Relaxed crystal structures

Cs2TiMo3O12 (P321), relaxed in r2SCAN:
{"group": "P321", "cell": {"a": 9.534, "c": 4.899}, "sites": [["Cs", "2d", "1/3", "2/3", 0.1069], ["Ti", "1a", 0, 0, 0], ["Mo", "3f", 0.7485, 0, 0.5], ["O", "6g", 0.0925, 0.9006, 0.2319], ["O", "6g", 0.1465, 0.7144, 0.6369]]}

Cs2MgTiMo4O16 (P-1), relaxed in r2SCAN:
{"group": "P-1", "cell": {"a": 11.347, "b": 5.668, "c": 8.107, "alpha": 89.94, "beta": 89.93, "gamma": 120.01}, "sites": [["Ti", "1a", 0, 0, 0], ["Mg", "1d", 0.5, 0, 0], ["Cs", "1b", 0, 0, 0.5], ["Cs", "1f", 0.5, 0, 0.5], ["Mo", "2i", 0.1634, 0.6629, 0.212], ["Mo", "2i", 0.6692, 0.6697, 0.2126], ["O", "2i", 0.16, 0.6627, 0.4239], ["O", "2i", 0.674, 0.6708, 0.4258], ["O", "2i", 0.0551, 0.3168, 0.1439], ["O", "2i", 0.8431, 0.7946, 0.1366], ["O", "2i", 0.1019, 0.8832, 0.1401], ["O", "2i", 0.5594, 0.335, 0.1479], ["O", "2i", 0.3308, 0.7832, 0.1513], ["O", "2i", 0.6089, 0.8865, 0.1505]]}

Cs2CdTiMo4O16 (P-1), relaxed in r2SCAN:
{"group": "P-1", "cell": {"a": 11.484, "b": 5.683, "c": 8.262, "alpha": 89.61, "beta": 90.24, "gamma": 119.74}, "sites": [["Ti", "1a", 0, 0, 0], ["Cd", "1d", 0.5, 0, 0], ["Cs", "1b", 0, 0, 0.5], ["Cs", "1f", 0.5, 0, 0.5], ["Mo", "2i", 0.1569, 0.6518, 0.2148], ["Mo", "2i", 0.679, 0.6862, 0.2176], ["O", "2i", 0.1446, 0.6553, 0.4216], ["O", "2i", 0.6875, 0.6687, 0.4261], ["O", "2i", 0.0543, 0.3061, 0.1483], ["O", "2i", 0.8449, 0.7866, 0.133], ["O", "2i", 0.1009, 0.8728, 0.1305], ["O", "2i", 0.5557, 0.3676, 0.1492], ["O", "2i", 0.3248, 0.7674, 0.1709], ["O", "2i", 0.6326, 0.931, 0.1717]]}

Cs2TiMo3O12 (P1), relaxed in r2SCAN:
{"group": "P1", "cell": {"a": 8.623, "b": 10.001, "c": 4.949, "alpha": 90.98, "beta": 73.03, "gamma": 69.27}, "sites": [["Ti", "1a", -0.0318, -0.0053, 0.0001], ["Cs", "1a", 0.1424, 0.3711, -0.0025], ["Cs", "1a", 0.4869, 0.6492, 0.6627], ["Mo", "1a", 0.2576, 0.0053, 0.3533], ["Mo", "1a", 0.7482, 0.2326, 0.5875], ["Mo", "1a", 0.9842, 0.7505, 0.5082], ["O", "1a", 0.0992, 0.0819, 0.1647], ["O", "1a", 0.7687, 0.0883, 0.3308], ["O", "1a", 0.0646, 0.8275, 0.1915], ["O", "1a", 0.1794, 0.9196, 0.6601], ["O", "1a", 0.8717, 0.885, 0.827], ["O", "1a", 0.89, 0.1609, 0.8039], ["O", "1a", 0.3061, 0.1463, 0.4577], ["O", "1a", 0.5351, 0.3144, 0.8048], ["O", "1a", 0.1571, 0.6083, 0.5527], ["O", "1a", 0.4444, 0.8731, 0.1323], ["O", "1a", 0.8421, 0.6785, 0.448], ["O", "1a", 0.7997, 0.3676, 0.4189]]}

Rb2TiMo3O12 (C2), relaxed in r2SCAN:
{"group": "C2", "cell": {"a": 19.097, "b": 6.931, "c": 5.006, "beta": 103.51}, "sites": [["Rb", "4c", 0.1662, 0, 0.1049], ["Ti", "2a", 0, 0.5403, 0], ["Mo", "2b", 0, 0.8509, 0.5], ["Mo", "4c", 0.1261, 0.4683, 0.6834], ["O", "4c", 0.0474, 0.7386, 0.8337], ["O", "4c", 0.064, 0.0002, 0.4259], ["O", "4c", 0.0692, 0.3654, 0.8997], ["O", "4c", 0.0696, 0.5649, 0.3635], ["O", "4c", 0.1776, 0.2833, 0.6063], ["O", "4c", 0.1888, 0.6339, 0.8491]]}

Cs2TiMo3O12 (C2), relaxed in r2SCAN:
{"group": "C2", "cell": {"a": 19.824, "b": 7.425, "c": 5.03, "beta": 105.13}, "sites": [["Cs", "4c", 0.1655, 0, 0.1021], ["Ti", "2a", 0, 0.5433, 0], ["Mo", "2b", 0, 0.8288, 0.5], ["Mo", "4c", 0.121, 0.4685, 0.6943], ["O", "4c", 0.0463, 0.727, 0.8403], ["O", "4c", 0.0628, 0.9684, 0.439], ["O", "4c", 0.0663, 0.3772, 0.908], ["O", "4c", 0.0663, 0.564, 0.3729], ["O", "4c", 0.1669, 0.2903, 0.6129], ["O", "4c", 0.1843, 0.6176, 0.8645]]}

CsTiMoO4(AsO4) (P3), relaxed in r2SCAN:
{"group": "P3", "cell": {"a": 5.267, "c": 8.874}, "sites": [["Ti", "1a", 0, 0, 0], ["Cs", "1a", 0, 0, 0.5289], ["Mo", "1b", "1/3", "2/3", 0.2071], ["O", "1b", "1/3", "2/3", 0.401], ["As", "1c", "2/3", "1/3", 0.8189], ["O", "1c", "2/3", "1/3", 0.6346], ["O", "3d", 0.0531, 0.3165, 0.1449], ["O", "3d", 0.927, 0.6647, 0.8885]]}

CsTiWO4(AsO4) (P3), relaxed in r2SCAN:
{"group": "P3", "cell": {"a": 5.268, "c": 8.938}, "sites": [["Ti", "1a", 0, 0, 0], ["Cs", "1a", 0, 0, 0.5313], ["W", "1b", "1/3", "2/3", 0.206], ["O", "1b", "1/3", "2/3", 0.4005], ["As", "1c", "2/3", "1/3", 0.8203], ["O", "1c", "2/3", "1/3", 0.6374], ["O", "3d", 0.0509, 0.3154, 0.1439], ["O", "3d", 0.9271, 0.6648, 0.8893]]}

Cs2TiSnMo2O8(AsO4)2 (P-1), relaxed in r2SCAN:
{"group": "P-1", "cell": {"a": 10.572, "b": 5.281, "c": 8.891, "alpha": 90.34, "beta": 89.79, "gamma": 120.35}, "sites": [["Ti", "1a", 0, 0, 0], ["Sn", "1d", 0.5, 0, 0], ["Cs", "1b", 0, 0, 0.5], ["Cs", "1f", 0.5, 0, 0.5], ["Mo", "2i", 0.1579, 0.6605, 0.2025], ["As", "2i", 0.6711, 0.6758, 0.1887], ["O", "2i", 0.1517, 0.6469, 0.3949], ["O", "2i", 0.6858, 0.6915, 0.3726], ["O", "2i", 0.0163, 0.3156, 0.1321], ["O", "2i", 0.8292, 0.7271, 0.1038], ["O", "2i", 0.1227, 0.9423, 0.1477], ["O", "2i", 0.5313, 0.3431, 0.132], ["O", "2i", 0.336, 0.7339, 0.1508], ["O", "2i", 0.6483, 0.9539, 0.1234]]}

CsTiMoO4(AsO4) (P-1), relaxed in r2SCAN:
{"group": "P-1", "cell": {"a": 10.579, "b": 5.294, "c": 8.762, "alpha": 90.34, "beta": 90.24, "gamma": 120.02}, "sites": [["Ti", "1a", 0, 0, 0], ["Ti", "1d", 0.5, 0, 0], ["Cs", "1b", 0, 0, 0.5], ["Cs", "1f", 0.5, 0, 0.5], ["Mo", "2i", 0.1637, 0.6697, 0.2012], ["As", "2i", 0.6699, 0.6742, 0.1888], ["O", "2i", 0.1581, 0.6502, 0.3964], ["O", "2i", 0.6758, 0.683, 0.3759], ["O", "2i", 0.0231, 0.328, 0.1272], ["O", "2i", 0.8342, 0.7445, 0.1136], ["O", "2i", 0.1261, 0.9509, 0.1496], ["O", "2i", 0.5457, 0.3379, 0.1207], ["O", "2i", 0.3413, 0.7521, 0.1473], ["O", "2i", 0.6358, 0.9334, 0.1175]]}

Cs2TiSnW2O8(AsO4)2 (P1), relaxed in r2SCAN:
{"group": "P1", "cell": {"a": 10.518, "b": 5.256, "c": 9.083, "alpha": 89.95, "beta": 89.98, "gamma": 119.98}, "sites": [["Ti", "1a", 0.0015, 0.0038, -0.0049], ["Sn", "1a", 0.4991, -0.0046, 0.0041], ["Cs", "1a", 0.0014, 0.0015, 0.5353], ["Cs", "1a", 0.4988, -0.0017, 0.5373], ["W", "1a", 0.1618, 0.6601, 0.2058], ["W", "1a", 0.6713, 0.6694, 0.2062], ["As", "1a", 0.3335, 0.3277, 0.8198], ["As", "1a", 0.8336, 0.338, 0.8182], ["O", "1a", 0.1585, 0.664, 0.3969], ["O", "1a", 0.6754, 0.6682, 0.3972], ["O", "1a", 0.3282, 0.3336, 0.6397], ["O", "1a", 0.8388, 0.3338, 0.6383], ["O", "1a", 0.0217, 0.3083, 0.1446], ["O", "1a", 0.8418, 0.7257, 0.1384], ["O", "1a", 0.1314, 0.9441, 0.1391], ["O", "1a", 0.9651, 0.6726, 0.8848], ["O", "1a", 0.1706, 0.2729, 0.8932], ["O", "1a", 0.8682, 0.0793, 0.8925], ["O", "1a", 0.5222, 0.3223, 0.1467], ["O", "1a", 0.3395, 0.7217, 0.1505], ["O", "1a", 0.6419, 0.9632, 0.1488], ["O", "1a", 0.4746, 0.6466, 0.8873], ["O", "1a", 0.6688, 0.2838, 0.8786], ["O", "1a", 0.3531, 0.041, 0.8794]]}

Cs2TiSnW2O8(AsO4)2 (P3), relaxed in r2SCAN:
{"group": "P3", "cell": {"a": 5.26, "c": 18.114}, "sites": [["Ti", "1a", 0, 0, -0.0001], ["Sn", "1a", 0, 0, 0.5003], ["Cs", "1a", 0, 0, 0.2669], ["Cs", "1a", 0, 0, 0.7705], ["W", "1b", "1/3", "2/3", 0.1012], ["W", "1b", "1/3", "2/3", 0.6054], ["O", "1b", "1/3", "2/3", 0.197], ["O", "1b", "1/3", "2/3", 0.701], ["As", "1c", "2/3", "1/3", 0.4086], ["As", "1c", "2/3", "1/3", 0.9109], ["O", "1c", "2/3", "1/3", 0.3182], ["O", "1c", "2/3", "1/3", 0.8205], ["O", "3d", 0.0494, 0.3156, 0.0703], ["O", "3d", 0.9286, 0.6652, 0.9446], ["O", "3d", 0.279, 0.3191, 0.5751], ["O", "3d", 0.7012, 0.6534, 0.4422]]}

Cs2TiSnW2O8(AsO4)2 (Pm), relaxed in r2SCAN:
{"group": "Pm", "cell": {"a": 8.893, "b": 5.625, "c": 8.807, "beta": 95.06}, "sites": [["Ti", "1a", -0.0083, 0, -0.0057], ["Sn", "1b", 0.4974, 0.5, 0.0001], ["Cs", "1a", -0.0004, 0, 0.5261], ["Cs", "1b", 0.502, 0.5, 0.5238], ["W", "1a", 0.3685, 0, 0.197], ["W", "1b", 0.8808, 0.5, 0.1967], ["As", "1a", 0.6323, 0, 0.8196], ["As", "1b", 0.1313, 0.5, 0.8286], ["O", "1a", 0.2143, 0, 0.0562], ["O", "1b", 0.7231, 0.5, 0.0576], ["O", "1a", 0.3109, 0, 0.3797], ["O", "1b", 0.8263, 0.5, 0.3809], ["O", "2c", 0.4834, 0.2599, 0.1773], ["O", "2c", 0.9874, 0.7651, 0.1714], ["O", "1a", 0.7792, 0, 0.9603], ["O", "1b", 0.2701, 0.5, 0.9735], ["O", "1a", 0.6839, 0, 0.6459], ["O", "1b", 0.1779, 0.5, 0.6535], ["O", "2c", 0.519, 0.2391, 0.8467], ["O", "2c", 0.0206, 0.7433, 0.8618]]}

Cs2TiSnW2O8(AsO4)2 (P1), relaxed in r2SCAN:
{"group": "P1", "cell": {"a": 8.966, "b": 5.577, "c": 8.924, "alpha": 90.08, "beta": 93.51, "gamma": 89.42}, "sites": [["Ti", "1a", 0.996, 0.0019, 0.9939], ["Sn", "1a", 0.5009, 0.5005, 0.0022], ["Cs", "1a", 0, -0.0055, 0.5281], ["Cs", "1a", 0.5015, 0.5022, 0.5215], ["W", "1a", 0.3669, 0.9871, 0.1909], ["W", "1a", 0.88, 0.5155, 0.196], ["As", "1a", 0.6383, 0.0076, 0.828], ["As", "1a", 0.1397, 0.4929, 0.83], ["O", "1a", 0.2134, -0.0152, 0.0572], ["O", "1a", 0.721, 0.5273, 0.0668], ["O", "1a", 0.3088, 0.033, 0.3702], ["O", "1a", 0.8294, 0.4878, 0.3799], ["O", "1a", 0.4968, 0.22, 0.152], ["O", "1a", 0.4616, 0.7, 0.1939], ["O", "1a", -0.022, 0.7918, 0.1818], ["O", "1a", 0.993, 0.2619, 0.1523], ["O", "1a", 0.7872, 1.0143, 0.9582], ["O", "1a", 0.2773, 0.4789, 0.9687], ["O", "1a", 0.6835, 0.9488, 0.6569], ["O", "1a", 0.1871, 0.5201, 0.657], ["O", "1a", 0.5524, 0.2836, 0.8316], ["O", "1a", 0.5069, 0.8166, 0.8903], ["O", "1a", 0.0213, 0.722, 0.8777], ["O", "1a", 0.0376, 0.2359, 0.8501]]}
